Relaxed structures: Pnma CaTiO3(100) on I-42d CuGaSe2(110)

2 cells of CaTiO3(100) on 2 of CuGaSe2(110), with [010] along [1-10]; the film is strained by +3.8% and +2.9% in the plane and −2.1% along its normal. The learned potential PET-MAD placed the film on the substrate, for up to three pairs of terminations. DFT then relaxed up to 6 Å on each side of the interface, with the rest of the substrate held and the rest of the film rigid, and the same atoms of each slab alone.

The interface (28 Ca, 24 Cu, 24 Ga, 84 O, 48 Se and 28 Ti atoms), relaxed in r2SCAN+rVV10:
236
Lattice="4.6083 6.4309 0 -8.9742 6.4309 0 0 0 56" pbc="T T F"
Se -3.401 2.473 7.181
Se -5.584 8.904 7.181
Se -7.938 5.701 7.522
Se -1.146 5.7 7.522
Cu -1.494 3.41 8.126
Ga -5.898 6.819 8.101
Ga 0.893 6.819 8.101
Cu -3.676 9.841 8.126
Cu -6.474 9.459 9.322
Cu 0.317 9.459 9.322
Se 0.098 2.423 9.535
Se -4.485 5.522 9.531
Se 2.306 5.522 9.531
Ga -2.25 6.434 9.52
Ga 4.541 6.435 9.52
Se -2.085 8.853 9.535
Ga -1.067 3.226 11.491
Se -7.863 5.647 11.511
Se -1.071 5.647 11.511
Cu -5.586 6.423 11.476
Cu 1.205 6.423 11.476
Se -5.537 8.832 11.466
Se 1.254 8.832 11.466
Ga -3.25 9.657 11.491
Cu 0 0 13.469
Se 0.021 2.399 13.485
Ga -4.487 3.215 13.469
Ga 2.304 3.215 13.469
Se -4.448 5.639 13.454
Se 2.343 5.639 13.454
Cu -2.183 6.431 13.469
Se -2.161 8.83 13.485
Cu -1.091 3.215 15.447
Se -1.07 5.615 15.432
Ga -5.579 6.431 15.447
Ga 1.213 6.431 15.447
Cu -3.274 9.646 15.447
Se -3.253 12.045 15.432
Se -3.356 2.424 15.462
Se -5.539 8.855 15.462
Ga 0 0 17.425
Se 0.039 2.424 17.41
Cu -4.487 3.215 17.425
Cu 2.304 3.215 17.425
Se -4.466 5.615 17.44
Se 2.326 5.615 17.44
Ga -2.183 6.431 17.425
Se -2.144 8.855 17.41
Ga -1.091 3.215 19.403
Se -7.843 5.639 19.418
Se -1.052 5.639 19.418
Cu -5.579 6.431 19.403
Cu 1.213 6.431 19.403
Se -5.557 8.83 19.388
Se 1.234 8.83 19.388
Ga -3.274 9.646 19.403
Cu 0 0 21.381
Se 0.021 2.399 21.396
Ga -4.487 3.215 21.381
Ga 2.304 3.215 21.381
Se -4.448 5.639 21.366
Se 2.343 5.639 21.366
Cu -2.183 6.431 21.381
Se -2.161 8.83 21.396
Se -1.07 5.615 23.343
Se -3.253 12.045 23.343
Se -3.356 2.424 23.374
Cu -1.091 3.215 23.359
Ga -5.579 6.431 23.359
Ga 1.213 6.431 23.359
Se -5.539 8.855 23.374
Cu -3.274 9.646 23.359
Se 0.049 2.419 25.305
Cu 2.3 3.235 25.326
Se -4.462 5.6 25.338
Ga -2.182 6.428 25.343
Ga 4.601 6.419 25.344
Se -2.143 8.855 25.32
Cu 0.117 9.64 25.336
Se 2.314 5.621 25.362
Se -5.538 8.786 27.249
Ga -1.1 3.218 27.275
Se -7.855 5.635 27.346
Se -1.057 5.641 27.345
Cu -5.588 6.388 27.291
Se 1.245 8.779 27.273
Ga -3.265 9.639 27.318
Cu 1.231 6.37 27.381
Ga 2.309 3.233 29.162
Ga -4.413 3.349 29.175
Se -0.008 2.414 29.266
Se -4.555 5.711 29.31
Cu -2.263 6.388 29.305
Cu 4.56 6.397 29.32
Se -2.123 8.846 29.314
Se 2.293 5.616 29.378
O -3.649 2.717 30.799
O -5.921 8.998 30.781
O -1.293 5.673 30.936
O -7.962 5.859 30.964
Ca 0.786 6.764 31.631
Ca -3.628 9.995 31.686
Ca -5.792 6.618 31.842
Ca -1.244 3.42 31.868
Ti -0.081 0.221 32.149
Ti -2.294 6.567 32.125
O 0.673 1.947 32.247
Ti 2.178 3.415 32.198
Ti -4.621 3.472 32.217
O -3.772 5.125 32.317
O -1.121 8.071 32.305
O 3.429 4.814 32.368
O 0.709 4.58 32.782
O 2.769 7.518 32.784
O -3.833 7.795 32.759
O -1.676 10.737 32.799
O -3.724 2.85 33.645
O -1.568 5.788 33.626
O -6.095 8.953 33.593
O -8.166 6.104 33.664
Ti -2.27 1.734 34.505
O -1.014 3.12 34.487
Ti -6.753 4.988 34.55
Ti 0.005 4.987 34.516
O -5.469 6.314 34.538
Ti -4.461 8.176 34.487
Ca -1.021 8.079 34.641
O -3.67 9.872 34.639
O 0.82 6.67 34.674
Ca -5.473 11.307 34.676
Ca 1.031 1.754 34.758
Ca -3.398 4.94 34.771
O 1.369 4.165 35.607
O 3.365 7.002 35.633
O -3.11 7.375 35.6
O -1.148 10.2 35.648
O -3.201 2.581 36.146
O -1.189 5.376 36.12
O -5.685 8.607 36.105
O -7.688 5.769 36.16
Ca 1.161 6.55 37.045
Ca -3.327 9.765 37.045
O 0.651 1.907 37.143
O -3.836 5.122 37.143
Ti -0.056 0.175 37.237
Ti 2.279 3.343 37.207
Ti -4.543 3.39 37.237
Ti -2.208 6.558 37.207
O -0.864 7.859 37.302
O -5.351 11.075 37.302
Ca -1.197 3.372 37.368
Ca -5.684 6.588 37.368
O 1.006 4.489 38.326
O -3.481 7.704 38.326
O 2.985 7.192 38.371
O -1.502 10.408 38.371
O -1.563 5.593 38.744
O -6.05 8.808 38.744
O -3.539 2.867 38.786
O -8.026 6.083 38.786
Ca 3.345 4.983 39.733
Ca -1.142 8.198 39.733
O -0.926 3.037 39.811
O -5.413 6.252 39.811
Ti -2.277 1.744 39.884
Ti -6.764 4.959 39.884
Ti 0.008 5.001 39.852
Ti -4.479 8.216 39.852
Ca 1.093 1.727 40.049
Ca -3.394 4.942 40.049
O 0.713 6.731 39.966
O -3.774 9.946 39.966
O 1.372 4.23 40.991
O 3.301 6.959 41.033
O -3.115 7.446 40.991
O -1.186 10.175 41.033
O -1.257 5.352 41.408
O -5.744 8.567 41.408
O -3.169 2.627 41.45
O -7.656 5.842 41.45
Ca 1.161 6.55 42.374
Ca -3.327 9.765 42.374
O 0.651 1.907 42.472
Ti 2.279 3.343 42.536
O -3.836 5.122 42.472
Ti -2.208 6.558 42.536
Ti -0.056 0.175 42.566
Ti -4.543 3.39 42.566
O -0.864 7.859 42.631
O -5.351 11.075 42.631
Ca -1.197 3.372 42.698
Ca -5.684 6.588 42.698
O 1.006 4.489 43.655
O 2.985 7.192 43.7
O -3.481 7.704 43.655
O -1.502 10.408 43.7
O -3.546 2.874 44.132
O -1.564 5.603 44.098
O -8.034 6.09 44.132
O -6.051 8.818 44.098
Ca 3.298 5.001 44.975
Ca -1.189 8.217 44.975
O -0.968 3.077 45.148
O -5.455 6.292 45.148
Ti -0.074 5.059 45.232
Ti -4.561 8.275 45.232
Ti -2.365 1.802 45.255
Ca 0.998 1.773 45.308
Ti -6.852 5.017 45.255
Ca -3.489 4.988 45.308
O 0.745 6.735 45.285
O -3.742 9.95 45.285
O 1.478 4.129 46.176
O 3.471 6.938 46.217
O -3.009 7.345 46.176
O -1.016 10.154 46.217
O -3.038 2.405 46.892
O -0.965 5.32 46.875
O -7.525 5.62 46.892
O -5.452 8.535 46.875
O 0.903 1.784 47.684
O -3.584 4.999 47.684
Ti 2.106 3.498 47.758
Ca 1.06 6.58 47.795
Ti 4.309 6.593 47.783
Ti -2.381 6.713 47.758
Ca -3.427 9.796 47.795
Ti -0.178 9.808 47.783
Ca -1.029 3.21 47.938
Ca -5.516 6.426 47.938
O -0.838 7.908 47.942
O -5.325 11.124 47.942
O 0.954 4.326 48.775
O 3.139 7.379 48.806
O -3.534 7.541 48.775
O -1.349 10.595 48.806

The strained slab of Pnma CaTiO3(100) alone (28 Ca, 84 O and 28 Ti atoms), relaxed in r2SCAN+rVV10:
140
Lattice="4.6083 6.4309 0 -8.9742 6.4309 0 0 0 32" pbc="T T F"
O -3.296 2.49 7.109
O -1.106 5.548 7.08
O -7.783 5.705 7.108
O -5.592 8.764 7.079
O 0.684 1.944 7.973
O -3.803 5.159 7.976
Ca 0.882 6.689 7.955
Ca -3.604 9.904 7.955
Ti 0.04 0.083 8.14
Ti 2.261 3.17 8.119
Ti -4.448 3.299 8.142
Ca -1.203 3.316 8.091
Ti -2.226 6.386 8.12
Ca -5.69 6.532 8.093
O 3.424 4.843 8.227
O -1.063 8.059 8.228
O 0.785 4.508 8.97
O 2.89 7.441 8.988
O -3.702 7.723 8.97
O -1.598 10.657 8.988
O -3.637 2.917 9.715
O -1.616 5.699 9.677
O -8.122 6.134 9.714
O -6.105 8.911 9.675
Ti -2.248 1.71 10.635
O -0.95 3.079 10.62
Ti -6.734 4.926 10.636
Ti 0.032 4.932 10.612
Ca 3.402 4.904 10.612
O -5.436 6.292 10.621
Ti -4.455 8.15 10.613
Ca -1.083 8.118 10.614
O 0.773 6.696 10.694
O -3.717 9.912 10.693
Ca 1.065 1.72 10.899
Ca -3.421 4.935 10.899
O 1.383 4.195 11.731
O -3.104 7.412 11.731
O 3.331 6.957 11.763
O -1.158 10.171 11.764
O -3.187 2.584 12.249
O -1.217 5.361 12.207
O -7.674 5.799 12.248
O -5.705 8.576 12.206
O 0.659 1.893 13.249
O -3.828 5.108 13.249
Ca 1.169 6.536 13.152
Ca -3.318 9.751 13.152
Ti -0.048 0.161 13.344
Ti 2.287 3.329 13.313
Ti -4.535 3.376 13.344
Ti -2.2 6.544 13.313
O -0.856 7.845 13.409
O -5.343 11.06 13.409
Ca -1.189 3.358 13.475
Ca -5.676 6.574 13.475
O 1.015 4.474 14.432
O -3.472 7.69 14.432
O 2.993 7.178 14.478
O -1.494 10.393 14.478
O -3.53 2.853 14.893
O -1.555 5.578 14.851
O -8.018 6.069 14.893
O -6.042 8.794 14.851
Ca 3.353 4.968 15.84
Ca -1.134 8.184 15.84
O -0.918 3.023 15.918
O -5.405 6.238 15.918
Ti -2.269 1.73 15.991
Ti -6.756 4.945 15.991
Ti 0.016 4.987 15.959
Ti -4.471 8.202 15.959
O 0.721 6.716 16.072
O -3.766 9.932 16.072
Ca 1.101 1.712 16.155
Ca -3.386 4.928 16.155
O 1.381 4.216 17.097
O 3.309 6.945 17.14
O -3.107 7.431 17.097
O -1.178 10.16 17.14
O -1.249 5.338 17.515
O -5.736 8.553 17.515
O -3.161 2.612 17.557
O -7.648 5.828 17.557
Ca 1.169 6.536 18.481
Ca -3.318 9.751 18.481
O 0.659 1.893 18.579
Ti 2.287 3.329 18.643
O -3.828 5.108 18.579
Ti -2.2 6.544 18.643
Ti -0.048 0.161 18.673
Ti -4.535 3.376 18.673
O -0.856 7.845 18.738
O -5.343 11.06 18.738
Ca -1.189 3.358 18.804
Ca -5.676 6.574 18.804
O 1.015 4.474 19.762
O 2.993 7.178 19.807
O -3.472 7.69 19.762
O -1.494 10.393 19.807
O -3.538 2.86 20.239
O -1.556 5.589 20.204
O -8.025 6.075 20.239
O -6.043 8.804 20.204
Ca 3.306 4.987 21.082
Ca -1.181 8.203 21.082
O -0.96 3.062 21.255
Ti -0.066 5.045 21.339
O -5.447 6.278 21.255
Ti -4.553 8.26 21.339
Ti -2.357 1.787 21.362
Ca 1.006 1.758 21.415
Ti -6.844 5.003 21.362
Ca -3.481 4.974 21.415
O 0.754 6.721 21.392
O -3.734 9.936 21.392
O 1.486 4.115 22.283
O 3.479 6.924 22.323
O -3.001 7.33 22.283
O -1.008 10.139 22.323
O -3.03 2.39 22.999
O -0.957 5.306 22.982
O -7.517 5.606 22.999
O -5.444 8.521 22.982
O 0.911 1.769 23.791
O -3.576 4.985 23.791
Ti 2.115 3.484 23.865
Ca 1.068 6.566 23.902
Ti 4.317 6.578 23.89
Ti -2.372 6.699 23.865
Ca -3.419 9.781 23.902
Ti -0.17 9.794 23.89
Ca -1.021 3.196 24.044
Ca -5.508 6.411 24.044
O -0.83 7.894 24.049
O -5.317 11.11 24.049
O 0.962 4.311 24.881
O 3.147 7.365 24.912
O -3.525 7.527 24.881
O -1.341 10.58 24.912
